Relaxed structures: P213 RuSi(100) on P2/c MgWO4(010)

1 cell of RuSi(100) on 1 of MgWO4(010), with [001] along [100]; the film is strained by +4.4% and −0.9% in the plane and −1.9% along its normal. The learned potential PET-MAD placed the film on the substrate, for up to three pairs of terminations. DFT then relaxed up to 6 Å on each side of the interface, with the rest of the substrate held and the rest of the film rigid, and the same atoms of each slab alone.

The interface (8 Mg, 32 O, 20 Ru, 20 Si and 8 W atoms), relaxed in r2SCAN+rVV10:
88
Lattice="4.658 0 0 0.0375 4.9075 0 0 0 57.6" pbc="T T F"
O 3.467 2.796 6.649
O 1.235 4.578 6.646
Mg 4.661 1.234 7.194
W 2.349 3.686 7.708
O 3.353 0.274 8.228
O 1.312 2.193 8.23
O 3.372 2.739 9.412
O 1.337 4.63 9.408
W 2.339 1.23 9.879
Mg 0.028 3.682 10.671
O 3.526 0.475 10.981
O 1.146 1.978 10.98
O 3.554 2.936 12.34
O 1.161 4.426 12.34
Mg 0.009 1.227 12.617
W 2.357 3.681 13.449
O 3.345 0.318 13.877
O 1.331 2.136 13.877
O 3.364 2.771 15.088
O 1.35 4.59 15.088
W 2.338 1.227 15.515
Mg 0.028 3.681 16.347
O 3.535 0.482 16.624
O 1.142 1.972 16.624
O 3.554 2.936 17.991
O 1.161 4.426 17.991
Mg 0.009 1.227 18.269
W 2.357 3.681 19.101
O 3.345 0.318 19.528
O 1.331 2.136 19.528
O 3.364 2.771 20.739
O 1.35 4.59 20.739
W 2.338 1.227 21.166
Mg 0.028 3.681 21.998
O 3.535 0.482 22.275
O 1.142 1.972 22.275
O 1.186 4.434 23.615
O 3.568 2.944 23.66
Mg 0.011 1.229 23.943
W 2.341 3.686 24.747
O 3.394 0.277 25.238
O 1.362 2.138 25.193
O 1.369 4.587 26.338
O 3.424 2.677 26.373
W 2.407 1.22 26.858
Mg 0.12 3.629 27.476
O 1.019 1.954 27.778
O 3.413 4.895 27.953
Ru 2.016 2.315 29.597
Si 2.982 0.039 29.653
Si 4.352 2.084 30.405
Ru 0.703 4.728 30.554
Ru 3.075 3.628 31.788
Si 2.026 1.345 31.86
Si 0.609 3.823 32.72
Ru 4.225 1.173 32.846
Ru 1.903 2.355 34.071
Si 2.95 4.6 34.169
Si 4.383 2.146 35.014
Ru 0.775 4.814 35.133
Ru 3.096 3.614 36.378
Si 2.038 1.378 36.493
Si 0.62 3.823 37.321
Ru 4.223 1.159 37.44
Ru 1.91 2.355 38.686
Si 2.961 4.596 38.798
Si 4.383 2.146 39.626
Ru 0.775 4.814 39.746
Ru 3.096 3.614 40.991
Si 2.038 1.378 41.105
Si 0.62 3.823 41.933
Ru 4.223 1.159 42.052
Ru 1.91 2.355 43.298
Si 2.961 4.596 43.411
Si 4.383 2.146 44.239
Ru 0.775 4.814 44.359
Ru 3.096 3.614 45.603
Si 2.038 1.378 45.718
Si 0.624 3.825 46.536
Ru 4.224 1.173 46.661
Ru 1.921 2.344 47.906
Si 2.979 4.574 47.998
Si 4.376 2.175 48.857
Ru 0.788 4.762 48.878
Ru 3.013 3.683 50.213
Si 2.134 1.362 50.312
Ru 4.459 1.241 51.038
Si 0.641 3.57 50.998

The strained slab of P213 RuSi(100) alone (20 Ru and 20 Si atoms), relaxed in r2SCAN+rVV10:
40
Lattice="4.658 0 0 0.0375 4.9075 0 0 0 34.56" pbc="T T F"
Ru 2.167 2.196 6.545
Si 2.901 4.639 6.574
Si 4.508 2.244 7.29
Ru 0.667 4.802 7.424
Ru 3.104 3.654 8.75
Si 2.087 1.339 8.75
Si 0.644 3.857 9.624
Ru 4.246 1.175 9.752
Ru 1.912 2.349 10.98
Si 2.958 4.606 11.093
Si 4.39 2.147 11.926
Ru 0.782 4.816 12.046
Ru 3.102 3.615 13.29
Si 2.045 1.379 13.405
Si 0.627 3.825 14.233
Ru 4.23 1.16 14.352
Ru 1.917 2.356 15.598
Si 2.968 4.597 15.71
Si 4.39 2.147 16.538
Ru 0.782 4.816 16.658
Ru 3.102 3.615 17.903
Si 2.045 1.379 18.018
Si 0.627 3.825 18.846
Ru 4.23 1.16 18.964
Ru 1.917 2.356 20.211
Si 2.968 4.597 20.323
Si 4.39 2.147 21.151
Ru 0.782 4.816 21.271
Ru 3.102 3.615 22.516
Si 2.045 1.379 22.63
Si 0.63 3.827 23.448
Ru 4.231 1.174 23.574
Ru 1.928 2.345 24.819
Si 2.986 4.576 24.91
Si 4.383 2.176 25.769
Ru 0.794 4.763 25.79
Ru 3.019 3.684 27.125
Si 2.14 1.363 27.224
Ru 4.466 1.243 27.95
Si 0.647 3.571 27.91
